Relaxed point defects in Y6RuGe2S14 (P3)

Each is one defect in a periodic cell, named by the atoms that it adds and removes. Nearby atoms may have rearranged, and its site needn't be the most stable one. Unless it was free, the lattice is the bulk crystal's, which may come from another functional.

One interstitial H atom (Ge6HRu3S42Y18, charge +1), relaxed in r2SCAN:
70
Lattice="9.6146 0 -6.047 -4.8073 8.3265 -6.047 4.8073 8.3265 6.047" pbc="T T T"
Ru 4.8 8.312 -10.168
S 3.158 7.13 -8.753
S 6.664 7.46 -8.809
S 4.62 10.353 -8.784
S 6.629 3.608 -7.46
S -0.197 9.062 -7.469
S 7.938 12.231 -7.467
Y 7.518 7.027 -6.256
Y -2.069 7.07 -6.153
Y 4.575 11.26 -6.171
Y 7.181 14.885 -6.155
Y 9.293 2.953 -6.135
Y 2.38 6.592 -6.149
S 7.791 0.836 -5.577
S -3.184 9.431 -5.612
S 9.769 14.66 -5.605
S 4.963 6.342 -5.506
S 3.077 9.159 -5.5
S 6.47 9.379 -5.496
S 1.654 4.382 -4.509
S 7.743 4.736 -4.5
S 0.205 7.55 -4.528
S 9.709 7.525 -4.479
S 6.478 12.663 -4.516
S 3.022 12.949 -4.493
S 4.774 2.719 -4.318
S 0.01 11.084 -4.32
S 9.616 11.081 -4.324
Ru 4.843 8.295 -4.01
Ge 9.61 5.498 -3.557
Ge 0.014 5.551 -3.583
Ge 4.838 13.803 -3.546
H 7.664 7.247 -3.195
Y 6.863 1.221 -3.1
Y 5.01 5.224 -3.094
Y 2.058 9.56 -3.063
Y -2.35 10.064 -3.147
Y 7.241 10.214 -3.086
Y 0.258 13.624 -3.062
Y 9.908 13.634 -3.14
Y 2.414 1.751 -3.04
Y 11.646 9.552 -3.047
S 3.128 7.121 -2.656
S 4.622 10.353 -2.642
S 6.531 7.495 -2.482
S 6.636 3.57 -1.431
S 3.158 3.923 -1.386
S 0.017 5.527 -1.36
S -0.217 9.065 -1.431
S 9.35 9.1 -1.411
S 1.813 11.905 -1.411
S 7.992 12.325 -1.406
S 9.57 5.544 -1.334
S 4.817 13.836 -1.335
Ge 4.813 2.742 -0.483
Ge -0.024 11.068 -0.489
Ge 9.598 11.102 -0.48
Y 2.359 6.596 -0.045
Y 4.507 11.273 -0.03
Y 7.54 7.066 0.186
S 4.944 6.32 0.527
S 2.976 9.169 0.537
S 6.425 9.438 0.544
S 1.617 4.356 1.517
S 2.982 13.054 1.526
S 9.875 7.487 1.57
Ru 4.782 8.304 1.991
S 3.084 7.102 3.321
S 6.711 7.421 3.254
S 4.583 10.373 3.336

One interstitial H atom (Ge6HRu3S42Y18, charge -1), loosely relaxed in r2SCAN:
70
Lattice="9.6146 0 -6.047 -4.8073 8.3265 -6.047 4.8073 8.3265 6.047" pbc="T T T"
Ru 4.845 8.356 -10.042
Y 5.273 5.351 -9.117
Y 2.095 9.563 -9.036
S 3.147 7.106 -8.778
S 6.734 7.522 -8.673
S 4.622 10.407 -8.654
S 6.803 3.541 -7.461
S -0.244 9.124 -7.468
S 8.002 12.323 -7.413
Y 9.361 2.974 -6.129
Y 2.433 6.514 -6.144
Y -2.102 7.121 -6.122
Y 7.189 14.954 -6.059
Y 7.537 7.179 -6.023
Y 4.46 11.271 -5.973
S 2.93 9.117 -5.657
S 5.017 6.298 -5.574
S 7.861 0.881 -5.453
S -3.143 9.475 -5.472
S 9.78 14.719 -5.503
S 6.445 9.519 -5.442
S 1.609 4.316 -4.58
S 7.825 4.746 -4.497
S 0.203 7.508 -4.542
S 9.865 7.549 -4.493
S 6.392 12.761 -4.454
S 2.923 13.147 -4.518
S 4.862 2.777 -4.298
S -0.038 11.122 -4.321
S 9.577 11.12 -4.273
Ru 4.738 8.281 -4.17
Ge 0.014 5.508 -3.591
Ge 4.754 13.964 -3.564
Ge 9.654 5.555 -3.537
Y 1.909 9.456 -3.17
Y 2.451 1.757 -3.143
Y 5.133 5.345 -3.099
Y 11.678 9.566 -3.122
Y 0.28 13.668 -3.074
Y -2.374 10.141 -3.013
S 4.349 10.359 -3.014
S 3.092 7.076 -2.765
Y 7.051 10.327 -2.843
S 6.644 7.552 -2.741
S 3.152 3.968 -1.45
H 6.108 11.374 -1.451
S 1.819 11.89 -1.454
S 6.628 3.628 -1.383
S -0.006 5.558 -1.366
S -0.238 9.11 -1.364
S 9.398 9.148 -1.424
S 8.28 12.45 -1.413
S 4.774 13.961 -1.357
S 9.629 5.541 -1.318
Ge 4.771 2.797 -0.488
Ge 9.756 11.12 -0.462
Ge 0.005 11.119 -0.428
Y 4.5 11.305 -0.287
Y 2.364 6.584 -0.129
Y 7.511 7.095 -0.144
S 4.935 6.336 0.501
S 3.038 9.15 0.47
S 6.387 9.397 0.489
S 1.665 4.392 1.548
S 9.771 7.618 1.519
S 2.98 13.041 1.503
Ru 4.798 8.297 2
S 3.122 7.152 3.423
S 6.654 7.484 3.395
S 4.639 10.339 3.377
